Relaxed structures from a DFT study of interstitial Ti in Ta2O5 (C2/c)

They can include metastable forms and reference structures, such as a clean host or a free molecule. Learned potentials proposed many of the starting structures, and made any amorphous part.

A periodic cell (O50Ta20Ti, charge +4), relaxed in r2SCAN:
71
Lattice="6.4114 -7.3006 0.0282 -7.7548 -2.4335 5.341 -5.068 -7.3006 -5.3974" pbc="T T T"
Ta -0.808 -13.462 -4.094
Ta -3.591 -10.909 -4.012
O -5.385 -6.777 -4.048
Ta -3.547 -6.326 -3.898
O -1.782 -14.953 -3.368
O -1.75 -10.076 -3.392
O 2.05 -11.808 -2.933
O -4.254 -9.411 -2.91
O -0.772 -12.422 -2.567
O -7.16 -10.018 -2.579
O -0.78 -7.552 -2.578
O -3.281 -11.811 -2.064
O 3.137 -9.355 -1.978
O -3.291 -6.914 -2.009
Ta -7.82 -8.546 -1.475
Ta -1.391 -6.015 -1.45
Ta -4.156 -13.363 -1.393
Ta -1.413 -10.916 -1.443
O -6.071 -7.796 -1.378
O 0.37 -10.237 -1.332
Ta -4.303 -8.522 -1.29
O 0.363 -5.313 -1.331
O -6.079 -12.801 -1.203
Ta 2.16 -10.863 -1.166
Ta 2.116 -6.057 -1.203
O -8.836 -11.832 -0.763
O -2.521 -14.277 -0.714
O -2.443 -9.367 -0.725
O 4.012 -6.903 -0.678
O -2.436 -4.492 -0.718
O -4.952 -5.167 -0.253
O -4.962 -10.018 -0.209
O 1.469 -2.728 -0.219
O 1.488 -7.567 -0.136
O -5.022 -14.849 -0.046
O -1.592 -11.908 0.114
O -7.824 -9.484 0.117
O -1.405 -6.988 0.129
O -7.742 -14.206 0.173
O -1.399 -2.132 0.157
O -10.332 -10.15 0.594
O -3.94 -7.655 0.647
O -3.938 -2.794 0.64
O -4.19 -12.56 0.693
O 2.533 -5.183 0.674
Ti -6.138 -13.483 0.771
Ta -8.508 -10.956 1.21
Ta -2.051 -8.477 1.178
Ta -8.542 -6.109 1.229
Ta -2.019 -3.646 1.22
O -6.679 -11.732 1.332
O -0.322 -9.284 1.281
O -6.789 -6.823 1.261
Ta -5.018 -6.134 1.305
Ta 1.425 -8.571 1.426
O -0.285 -4.387 1.368
Ta -4.843 -10.761 1.466
O -3.085 -5.214 1.946
O -3.095 -10.063 1.971
O -9.583 -7.657 1.963
O -5.613 -4.617 2.417
O -5.702 -9.407 2.507
O 0.727 -7.053 2.497
O -2.083 -7.599 2.812
O -8.549 -5.122 2.774
O -4.604 -6.955 3.324
O -4.608 -2.096 3.316
Ta -2.862 -6.052 3.718
Ta -2.72 -10.903 3.951
O -0.954 -10.227 4.011
Ta -5.604 -3.681 3.991

A periodic cell (O50Ta20Ti, charge +2), relaxed in r2SCAN:
71
Lattice="6.4114 -7.3006 0.0282 -7.7548 -2.4335 5.341 -5.068 -7.3006 -5.3974" pbc="T T T"
Ta -0.781 -13.462 -4.088
O -5.382 -6.805 -4.052
Ta -3.599 -10.944 -3.95
Ta -3.571 -6.229 -3.892
O -1.768 -14.959 -3.36
O -1.755 -10.093 -3.361
O -4.269 -9.449 -2.863
O 2.11 -11.867 -2.843
O -0.736 -12.441 -2.55
O -7.16 -10.024 -2.575
O -0.74 -7.557 -2.544
O -3.257 -11.839 -2.029
O -3.254 -6.965 -1.982
O 3.142 -9.36 -1.95
Ta -1.436 -10.95 -1.435
Ta -7.805 -8.549 -1.448
O -6.055 -7.799 -1.365
Ta -1.408 -6.049 -1.426
Ta -4.187 -13.447 -1.333
O -6.09 -12.741 -1.269
O 0.348 -10.24 -1.31
Ta -4.281 -8.514 -1.266
O 0.358 -5.337 -1.298
Ta 2.129 -10.873 -1.18
Ta 2.118 -6.05 -1.183
O -2.426 -14.262 -0.709
O -8.833 -11.844 -0.723
O -2.439 -9.386 -0.693
O 4.011 -6.921 -0.662
O -2.438 -4.512 -0.698
O -4.866 -14.976 -0.18
O -4.96 -10.022 -0.178
O -4.964 -5.156 -0.197
O 1.469 -2.735 -0.152
O 1.496 -7.587 -0.125
O -7.792 -9.496 0.135
O -7.714 -14.252 0.159
O -1.551 -11.906 0.151
O -1.412 -7.016 0.154
O -1.407 -2.155 0.166
Ti -6.011 -13.539 0.688
O -4.137 -12.574 0.726
O -10.309 -10.171 0.658
O -3.942 -7.66 0.674
O 2.538 -5.2 0.698
O -3.934 -2.811 0.67
Ta -8.504 -10.969 1.242
Ta -2.057 -8.519 1.214
Ta -8.511 -6.115 1.248
Ta -2.044 -3.672 1.234
O -0.318 -9.297 1.313
O -6.763 -6.828 1.314
O -6.688 -11.767 1.407
Ta 1.437 -8.57 1.449
Ta -4.988 -6.119 1.362
O -0.297 -4.405 1.377
Ta -4.894 -10.803 1.478
O -3.109 -10.08 1.996
O -9.541 -7.658 1.975
O -3.105 -5.231 1.955
O -5.679 -9.41 2.532
O 0.728 -7.063 2.481
O -5.603 -4.619 2.503
O -2.088 -7.601 2.822
O -8.529 -5.136 2.805
O -4.613 -6.963 3.353
O -4.599 -2.098 3.354
Ta -2.833 -6.052 3.785
Ta -2.735 -10.924 3.962
O -0.964 -10.24 4.032
Ta -5.606 -3.665 4.082

A periodic cell (O50Ta20Ti, charge +2, atomic moments summing to 1.7 μB), relaxed in r2SCAN:
71
Lattice="6.4114 -7.3006 0.0282 -7.7548 -2.4335 5.341 -5.068 -7.3006 -5.3974" pbc="T T T"
Ta -0.8 -13.448 -4.088
Ta -3.62 -10.934 -3.982
O -5.408 -6.821 -4.044
Ta -3.605 -6.235 -3.901
O -1.796 -14.966 -3.371
O -1.771 -10.083 -3.381
O 2.085 -11.84 -2.884
O -4.283 -9.444 -2.873
O -7.181 -10.029 -2.574
O -0.78 -7.553 -2.553
O -0.771 -12.432 -2.546
O -3.276 -11.814 -2.042
O 3.124 -9.364 -1.965
O -3.291 -6.945 -2.003
Ta -7.833 -8.542 -1.469
Ta -4.174 -13.389 -1.362
Ta -1.432 -10.922 -1.434
O -6.079 -7.799 -1.377
Ta -1.418 -6.039 -1.437
O -6.064 -12.733 -1.29
O 0.343 -10.226 -1.315
Ta -4.305 -8.515 -1.276
O 0.34 -5.33 -1.315
Ta 2.124 -10.899 -1.206
Ta 2.107 -6.042 -1.204
O -2.471 -14.265 -0.716
O -8.865 -11.822 -0.735
O -2.459 -9.376 -0.707
O 3.968 -6.935 -0.665
O -2.457 -4.51 -0.709
O -4.98 -10.021 -0.19
O -4.979 -5.161 -0.217
O 1.448 -2.72 -0.175
O -4.957 -14.896 -0.129
O 1.457 -7.577 -0.136
O -7.815 -14.316 0.137
O -1.56 -11.899 0.134
O -7.83 -9.48 0.122
O -1.435 -7.008 0.141
O -1.43 -2.159 0.163
O -10.353 -10.138 0.64
Ti -6.123 -13.457 0.66
O -4.113 -12.568 0.718
O -3.963 -7.659 0.662
O 2.488 -5.203 0.7
O -3.953 -2.804 0.655
Ta -8.539 -10.95 1.225
Ta -2.08 -8.5 1.218
Ta -8.548 -6.103 1.244
Ta -2.074 -3.68 1.238
O -0.338 -9.276 1.318
O -6.786 -6.811 1.297
O -6.725 -11.72 1.4
Ta 1.428 -8.57 1.42
Ta -5.006 -6.118 1.355
O -0.318 -4.394 1.365
Ta -4.895 -10.808 1.466
O -3.144 -5.221 1.947
O -3.124 -10.07 1.989
O -9.566 -7.655 1.97
O -5.694 -9.414 2.522
O 0.739 -7.053 2.499
O -5.641 -4.607 2.476
O -2.104 -7.581 2.816
O -8.548 -5.128 2.8
O -4.641 -6.957 3.338
O -4.624 -2.095 3.344
Ta -2.847 -6.044 3.813
Ta -2.765 -10.924 3.966
O -0.996 -10.225 4.03
Ta -5.639 -3.652 4.045

A periodic cell (O50Ta20Ti), relaxed in r2SCAN:
71
Lattice="6.4114 -7.3006 0.0282 -7.7548 -2.4335 5.341 -5.068 -7.3006 -5.3974" pbc="T T T"
Ta -0.761 -13.432 -4.085
Ta -3.608 -10.965 -3.96
O -5.378 -6.823 -4.014
Ta -3.58 -6.219 -3.899
O -1.749 -14.976 -3.361
O -1.753 -10.102 -3.375
O 2.085 -11.807 -2.927
O -4.263 -9.453 -2.862
O -7.152 -10.038 -2.577
O -0.788 -7.57 -2.556
O -0.747 -12.454 -2.511
O -3.249 -11.792 -2.017
O 3.158 -9.392 -1.965
O -3.287 -6.949 -1.993
Ta -7.809 -8.543 -1.462
O -6.022 -12.694 -1.404
Ta -1.414 -10.937 -1.427
O -6.048 -7.818 -1.36
Ta -1.389 -6.08 -1.432
Ta -4.161 -13.377 -1.279
O 0.367 -10.243 -1.289
Ta -4.274 -8.533 -1.258
O 0.358 -5.358 -1.323
Ta 2.144 -10.929 -1.205
Ta 2.147 -6.06 -1.22
O -2.398 -14.29 -0.7
O -8.885 -11.817 -0.732
O -2.433 -9.381 -0.697
O -2.442 -4.529 -0.716
O 3.992 -6.951 -0.647
O -4.96 -10.038 -0.193
O -4.948 -5.185 -0.205
O -4.948 -14.939 -0.137
O 1.472 -7.574 -0.122
O 1.462 -2.722 -0.147
O -7.806 -9.507 0.119
O -7.776 -14.332 0.172
O -1.507 -11.907 0.154
O -1.42 -7.034 0.152
O -1.418 -2.17 0.157
Ti -6.031 -13.33 0.57
O -3.99 -12.612 0.741
O -10.356 -10.14 0.657
O -3.94 -7.675 0.682
O 2.511 -5.21 0.729
O -3.936 -2.81 0.653
Ta -8.524 -10.986 1.206
Ta -2.078 -3.691 1.24
O -0.317 -9.28 1.346
Ta -2.07 -8.529 1.26
O -6.732 -6.838 1.308
Ta -8.496 -6.118 1.258
O -0.307 -4.398 1.342
Ta -4.895 -10.885 1.448
Ta -4.958 -6.127 1.391
O -6.743 -11.706 1.491
Ta 1.44 -8.535 1.453
O -3.139 -5.215 1.949
O -3.083 -10.086 2.003
O -9.541 -7.661 1.972
O -5.633 -9.428 2.538
O 0.785 -7.08 2.538
O -5.641 -4.608 2.488
O -2.094 -7.579 2.839
O -8.491 -5.157 2.83
O -4.635 -6.948 3.358
O -4.594 -2.118 3.365
Ta -2.795 -6.037 3.876
Ta -2.758 -10.942 3.954
O -0.992 -10.222 4.044
Ta -5.636 -3.654 4.06

A periodic cell (O50Ta20Ti, atomic moments summing to 1.7 μB), relaxed in r2SCAN:
71
Lattice="6.4114 -7.3006 0.0282 -7.7548 -2.4335 5.341 -5.068 -7.3006 -5.3974" pbc="T T T"
Ta -0.756 -13.391 -4.126
O -5.395 -6.8 -4.063
Ta -3.671 -10.957 -3.969
Ta -3.626 -6.091 -3.987
O -1.793 -14.937 -3.392
O -1.811 -10.117 -3.395
O -4.314 -9.458 -2.866
O 2.184 -11.866 -2.847
O -0.754 -12.437 -2.551
O -7.201 -9.994 -2.568
O -0.827 -7.635 -2.544
O -3.288 -11.819 -2.035
O 3.101 -9.334 -1.999
O -3.335 -6.943 -2.007
Ta -1.445 -10.917 -1.471
Ta -7.865 -8.459 -1.517
O -6.082 -12.637 -1.399
O 0.328 -10.201 -1.388
O -6.096 -7.773 -1.383
Ta -1.553 -6.076 -1.412
Ta -4.318 -13.362 -1.308
Ta 2.102 -10.898 -1.269
Ta -4.323 -8.504 -1.277
O 0.313 -5.361 -1.346
Ta 2.134 -6 -1.166
O -8.865 -11.806 -0.763
O -2.47 -14.221 -0.73
O -2.474 -9.377 -0.718
O 3.966 -6.936 -0.68
O -2.49 -4.476 -0.693
O -4.977 -14.861 -0.194
O -5 -10.001 -0.187
O 1.441 -7.573 -0.164
O -4.979 -5.115 -0.203
O 1.447 -2.691 -0.15
O -7.858 -14.313 0.102
O -1.406 -11.839 0.132
O -1.447 -2.122 0.142
O -7.846 -9.392 0.16
O -1.415 -7.054 0.165
O -3.98 -12.491 0.642
O -10.363 -10.079 0.623
O -3.956 -7.638 0.651
O 2.468 -5.202 0.722
O -3.965 -2.766 0.657
Ta -8.574 -11.053 1.153
Ta -2.106 -8.535 1.223
Ta -8.577 -5.983 1.165
Ta -2.122 -3.626 1.224
O -6.769 -11.677 1.285
O -0.337 -9.27 1.334
O -6.713 -6.788 1.278
O -0.363 -4.379 1.315
Ta -4.997 -10.953 1.399
Ta 1.413 -8.525 1.415
Ta -4.916 -6.049 1.377
O -9.477 -7.714 1.901
O -3.162 -10.071 1.977
Ti -7.483 -8.505 2.002
O -3.124 -5.201 1.964
O -5.708 -9.405 2.448
O 0.753 -7.021 2.515
O -5.652 -4.58 2.493
O -2.117 -7.575 2.811
O -8.557 -5.148 2.814
O -4.623 -6.932 3.34
O -4.638 -2.072 3.351
Ta -2.793 -10.916 3.914
Ta -2.775 -6.082 3.904
O -1.02 -10.21 4.002
Ta -5.662 -3.622 4.065

A periodic cell (O50Ta20Ti, charge -2), relaxed in r2SCAN:
71
Lattice="6.4114 -7.3006 0.0282 -7.7548 -2.4335 5.341 -5.068 -7.3006 -5.3974" pbc="T T T"
Ta -0.778 -13.406 -4.112
O -5.42 -6.845 -4.054
Ta -3.646 -10.965 -3.957
Ta -3.638 -6.165 -3.909
O -1.778 -14.958 -3.388
O -1.813 -10.105 -3.382
O 2.068 -11.887 -2.861
O -4.305 -9.467 -2.866
O -7.166 -10.029 -2.598
O -0.815 -7.554 -2.57
O -0.763 -12.458 -2.512
O -3.275 -11.791 -2.017
O -3.298 -6.972 -2.002
O 3.163 -9.348 -1.92
Ta -7.837 -8.532 -1.489
O -6.05 -12.659 -1.39
Ta -1.45 -10.939 -1.445
O -6.067 -7.812 -1.373
Ta -1.439 -6.071 -1.449
Ta -4.201 -13.386 -1.271
O 0.318 -10.201 -1.338
O 0.324 -5.363 -1.33
Ta 2.093 -10.876 -1.215
Ta -4.307 -8.549 -1.243
Ta 2.118 -6.065 -1.242
O -2.404 -14.271 -0.722
O -8.911 -11.821 -0.748
O -2.446 -9.38 -0.703
O 3.977 -6.928 -0.661
O -2.461 -4.509 -0.736
O -4.971 -14.946 -0.207
O -4.945 -10.035 -0.166
O -4.98 -5.142 -0.199
O 1.423 -2.721 -0.156
O 1.454 -7.573 -0.13
O -1.495 -11.899 0.148
O -7.872 -9.474 0.088
O -1.449 -7.033 0.135
O -1.427 -2.159 0.132
O -7.797 -14.298 0.186
Ti -5.98 -13.314 0.642
O -10.408 -10.122 0.617
O -3.956 -12.648 0.746
O -3.955 -7.651 0.675
O 2.477 -5.201 0.718
O -3.959 -2.788 0.659
Ta -8.614 -10.961 1.191
Ta -2.102 -8.527 1.246
Ta -8.5 -6.121 1.237
Ta -2.1 -3.667 1.206
O -0.346 -9.273 1.33
O -6.733 -6.832 1.302
O -0.345 -4.408 1.329
O -6.841 -11.607 1.369
Ta -4.963 -6.094 1.392
Ta -4.949 -10.968 1.463
Ta 1.414 -8.521 1.457
O -9.559 -7.659 1.945
O -3.146 -5.2 1.943
O -3.103 -10.076 1.991
O -5.67 -9.456 2.547
O 0.745 -7.056 2.511
O -5.655 -4.588 2.481
O -2.107 -7.566 2.833
O -8.495 -5.14 2.811
O -4.647 -6.947 3.352
O -4.615 -2.104 3.351
Ta -2.775 -10.918 3.915
Ta -2.793 -6.032 3.874
O -1.004 -10.192 4.026
Ta -5.666 -3.648 4.077

A periodic cell (O50Ta20Ti, charge -1, atomic moments summing to 0.8 μB), relaxed in r2SCAN:
71
Lattice="6.4114 -7.3006 0.0282 -7.7548 -2.4335 5.341 -5.068 -7.3006 -5.3974" pbc="T T T"
Ta -0.755 -13.433 -4.095
O -5.384 -6.835 -4.013
Ta -3.612 -10.966 -3.948
Ta -3.586 -6.206 -3.891
O -1.756 -14.973 -3.367
O -1.762 -10.107 -3.383
O 2.093 -11.812 -2.916
O -4.269 -9.456 -2.861
O -7.151 -10.043 -2.574
O -0.788 -7.572 -2.561
O -0.741 -12.456 -2.514
O -3.245 -11.799 -2.012
O 3.161 -9.39 -1.96
O -3.291 -6.95 -1.982
Ta -7.807 -8.548 -1.471
O -6.023 -12.674 -1.403
Ta -1.414 -10.939 -1.435
O -6.048 -7.812 -1.373
Ta -1.39 -6.08 -1.447
Ta -4.168 -13.387 -1.272
O 0.366 -10.235 -1.3
O 0.36 -5.359 -1.317
Ta 2.138 -10.929 -1.191
Ta -4.279 -8.533 -1.248
Ta 2.148 -6.062 -1.217
O -2.4 -14.297 -0.704
O -8.888 -11.817 -0.741
O -2.431 -9.383 -0.698
O -2.435 -4.529 -0.721
O 3.991 -6.949 -0.65
O -4.958 -10.029 -0.182
O -4.946 -5.178 -0.197
O -4.941 -14.943 -0.146
O 1.472 -7.577 -0.118
O 1.455 -2.722 -0.14
O -1.492 -11.903 0.148
O -7.807 -9.507 0.111
O -1.418 -7.039 0.144
O -7.776 -14.332 0.171
O -1.417 -2.175 0.157
Ti -6.021 -13.332 0.575
O -3.985 -12.617 0.746
O -10.355 -10.133 0.657
O -3.938 -7.678 0.691
O 2.508 -5.207 0.732
O -3.936 -2.808 0.666
Ta -8.531 -10.99 1.195
Ta -8.499 -6.118 1.243
Ta -2.075 -3.691 1.231
O -0.319 -9.283 1.345
Ta -2.072 -8.526 1.251
O -6.73 -6.841 1.298
Ta -4.963 -6.132 1.403
O -0.309 -4.408 1.351
O -6.745 -11.68 1.48
Ta -4.896 -10.897 1.457
Ta 1.438 -8.536 1.459
O -3.134 -5.219 1.945
O -3.081 -10.083 2.006
O -9.545 -7.663 1.966
O -5.635 -9.433 2.546
O 0.773 -7.077 2.535
O -5.642 -4.61 2.499
O -2.088 -7.573 2.833
O -8.486 -5.149 2.822
O -4.628 -6.946 3.367
O -4.598 -2.116 3.368
Ta -2.752 -10.946 3.944
Ta -2.785 -6.032 3.871
O -0.992 -10.212 4.045
Ta -5.64 -3.654 4.073

A periodic cell (O50Ta20Ti, charge +1, atomic moments summing to 0.9 μB), relaxed in r2SCAN:
71
Lattice="6.4114 -7.3006 0.0282 -7.7548 -2.4335 5.341 -5.068 -7.3006 -5.3974" pbc="T T T"
Ta -0.766 -13.45 -4.079
Ta -3.602 -10.957 -3.951
O -5.377 -6.832 -4.038
Ta -3.584 -6.219 -3.888
O -1.762 -14.973 -3.361
O -1.748 -10.092 -3.369
O 2.097 -11.843 -2.884
O -4.266 -9.451 -2.859
O -7.159 -10.031 -2.569
O -0.738 -12.45 -2.527
O -0.748 -7.563 -2.542
O -3.244 -11.804 -2.024
O 3.149 -9.376 -1.958
O -3.262 -6.957 -1.988
Ta -7.81 -8.541 -1.451
O -6.05 -12.709 -1.376
Ta -1.421 -10.939 -1.431
O -6.05 -7.81 -1.363
Ta -1.399 -6.051 -1.425
Ta -4.177 -13.4 -1.311
O 0.359 -10.228 -1.315
Ta -4.275 -8.522 -1.262
O 0.362 -5.345 -1.304
Ta 2.131 -10.908 -1.201
Ta 2.134 -6.049 -1.193
O -2.402 -14.267 -0.708
O -8.845 -11.828 -0.719
O -2.434 -9.378 -0.694
O 3.994 -6.947 -0.654
O -2.439 -4.522 -0.706
O -4.89 -14.946 -0.151
O -4.951 -10.032 -0.178
O -4.966 -5.169 -0.203
O 1.479 -7.585 -0.123
O 1.473 -2.729 -0.145
O -7.796 -9.49 0.136
O -7.787 -14.329 0.155
O -1.522 -11.897 0.153
O -1.414 -7.019 0.153
O -1.414 -2.173 0.167
Ti -6.058 -13.458 0.579
O -4.061 -12.576 0.74
O -10.323 -10.154 0.666
O -3.943 -7.668 0.676
O 2.512 -5.215 0.718
O -3.935 -2.813 0.662
Ta -8.515 -10.96 1.232
Ta -2.056 -8.52 1.233
Ta -8.515 -6.108 1.247
O -0.32 -9.291 1.333
O -6.758 -6.822 1.317
Ta -2.067 -3.692 1.253
O -6.697 -11.749 1.392
Ta 1.443 -8.557 1.45
Ta -4.975 -6.122 1.377
O -0.301 -4.401 1.362
Ta -4.881 -10.83 1.476
O -3.137 -5.228 1.94
O -3.101 -10.08 2.001
O -9.537 -7.659 1.981
O -5.667 -9.432 2.538
O 0.761 -7.077 2.516
O -5.622 -4.615 2.504
O -2.095 -7.593 2.826
O -8.512 -5.14 2.814
O -4.634 -6.968 3.349
O -4.596 -2.109 3.366
Ta -2.81 -6.045 3.834
Ta -2.745 -10.94 3.972
O -0.976 -10.234 4.046
Ta -5.618 -3.66 4.076

A periodic cell (O50Ta20Ti, charge +1, atomic moments summing to 2.5 μB), relaxed in r2SCAN:
71
Lattice="6.4114 -7.3006 0.0282 -7.7548 -2.4335 5.341 -5.068 -7.3006 -5.3974" pbc="T T T"
Ta -0.766 -13.436 -4.089
Ta -3.602 -10.952 -3.972
O -5.39 -6.837 -4.035
Ta -3.592 -6.225 -3.9
O -1.769 -14.966 -3.37
O -1.771 -10.099 -3.367
O -4.268 -9.466 -2.861
O 2.121 -11.884 -2.85
O -7.153 -10.042 -2.57
O -0.744 -12.448 -2.525
O -0.775 -7.56 -2.543
O -3.253 -11.831 -2.03
O -3.271 -6.969 -1.995
O 3.161 -9.372 -1.944
Ta -7.806 -8.555 -1.468
Ta -1.413 -10.937 -1.424
O -6.05 -7.813 -1.367
Ta -1.401 -6.06 -1.424
Ta -4.148 -13.416 -1.348
O -6.023 -12.722 -1.277
O 0.359 -10.229 -1.323
Ta -4.283 -8.54 -1.257
O 0.358 -5.348 -1.304
Ta 2.138 -10.902 -1.194
Ta 2.136 -6.057 -1.212
O -2.435 -14.28 -0.714
O -8.853 -11.828 -0.732
O -2.43 -9.39 -0.692
O -2.431 -4.52 -0.701
O 3.998 -6.936 -0.649
O -4.941 -10.04 -0.175
O -4.949 -5.165 -0.197
O 1.464 -2.73 -0.166
O -4.956 -14.917 -0.143
O 1.487 -7.59 -0.132
O -1.509 -11.912 0.148
O -7.843 -9.472 0.122
O -7.775 -14.296 0.181
O -1.419 -7.029 0.152
O -1.407 -2.171 0.164
O -10.362 -10.138 0.63
Ti -6.022 -13.381 0.723
O -4.024 -12.611 0.716
O -3.933 -7.67 0.678
O 2.51 -5.208 0.713
O -3.928 -2.814 0.667
Ta -8.563 -10.954 1.229
Ta -2.064 -8.526 1.245
Ta -2.052 -3.694 1.24
O -0.311 -9.283 1.327
O -6.742 -6.826 1.304
Ta -8.513 -6.119 1.254
O -6.769 -11.636 1.371
Ta 1.457 -8.574 1.427
Ta -4.966 -6.129 1.376
O -0.299 -4.415 1.37
Ta -4.895 -10.878 1.474
O -3.091 -10.074 2.014
O -9.539 -7.667 1.973
O -3.112 -5.227 1.97
O -5.649 -9.425 2.542
O 0.759 -7.062 2.497
O -5.622 -4.611 2.479
O -2.071 -7.58 2.834
O -8.508 -5.142 2.813
O -4.601 -2.106 3.346
O -4.605 -6.955 3.354
Ta -2.799 -6.058 3.857
Ta -2.743 -10.928 3.962
O -0.973 -10.228 4.033
Ta -5.62 -3.662 4.052

A periodic cell (O50Ta20Ti, charge +3, atomic moments summing to 0.9 μB), relaxed in r2SCAN:
71
Lattice="6.4114 -7.3006 0.0282 -7.7548 -2.4335 5.341 -5.068 -7.3006 -5.3974" pbc="T T T"
Ta -0.805 -13.453 -4.109
O -5.4 -6.786 -4.062
Ta -3.597 -10.912 -4
Ta -3.575 -6.257 -3.916
O -1.782 -14.949 -3.377
O -1.761 -10.077 -3.387
O 2.119 -11.846 -2.872
O -4.27 -9.426 -2.897
O -0.757 -12.417 -2.578
O -7.162 -10.012 -2.589
O -0.765 -7.547 -2.569
O -3.275 -11.821 -2.06
O 3.136 -9.349 -1.974
O -3.273 -6.942 -2.012
Ta -1.418 -10.921 -1.45
Ta -7.815 -8.541 -1.476
Ta -1.406 -6.032 -1.453
Ta -4.166 -13.389 -1.39
O -6.068 -7.787 -1.383
O 0.359 -10.232 -1.322
Ta -4.296 -8.509 -1.291
O 0.353 -5.318 -1.326
O -6.082 -12.781 -1.231
Ta 2.149 -10.865 -1.189
Ta 2.107 -6.046 -1.206
O -8.839 -11.825 -0.755
O -2.483 -14.26 -0.733
O -2.448 -9.374 -0.72
O 4 -6.906 -0.683
O -2.438 -4.496 -0.714
O -4.968 -10.013 -0.205
O -4.96 -5.153 -0.233
O 1.461 -2.723 -0.204
O -4.938 -14.9 -0.132
O 1.486 -7.572 -0.143
O -7.752 -14.226 0.137
O -1.576 -11.903 0.114
O -7.817 -9.478 0.113
O -1.417 -6.999 0.131
O -1.406 -2.135 0.147
O -10.333 -10.147 0.618
O -3.935 -2.795 0.648
Ti -6.098 -13.518 0.74
O -4.169 -12.568 0.694
O -3.948 -7.65 0.651
O 2.521 -5.185 0.673
Ta -8.508 -10.953 1.213
Ta -2.064 -8.494 1.183
Ta -8.54 -6.104 1.228
Ta -2.032 -3.652 1.213
O -0.325 -9.28 1.288
O -6.783 -6.812 1.273
Ta -5.011 -6.117 1.324
O -6.702 -11.727 1.39
Ta 1.43 -8.573 1.419
O -0.293 -4.387 1.364
Ta -4.887 -10.782 1.458
O -3.094 -5.213 1.945
O -3.115 -10.066 1.97
O -9.556 -7.654 1.957
O -5.694 -9.396 2.504
O 0.73 -7.046 2.475
O -5.609 -4.608 2.452
O -2.09 -7.594 2.803
O -8.544 -5.118 2.775
O -4.611 -6.95 3.33
O -4.609 -2.086 3.321
Ta -2.853 -6.051 3.74
Ta -2.732 -10.903 3.942
O -0.964 -10.225 4.008
Ta -5.606 -3.659 4.026
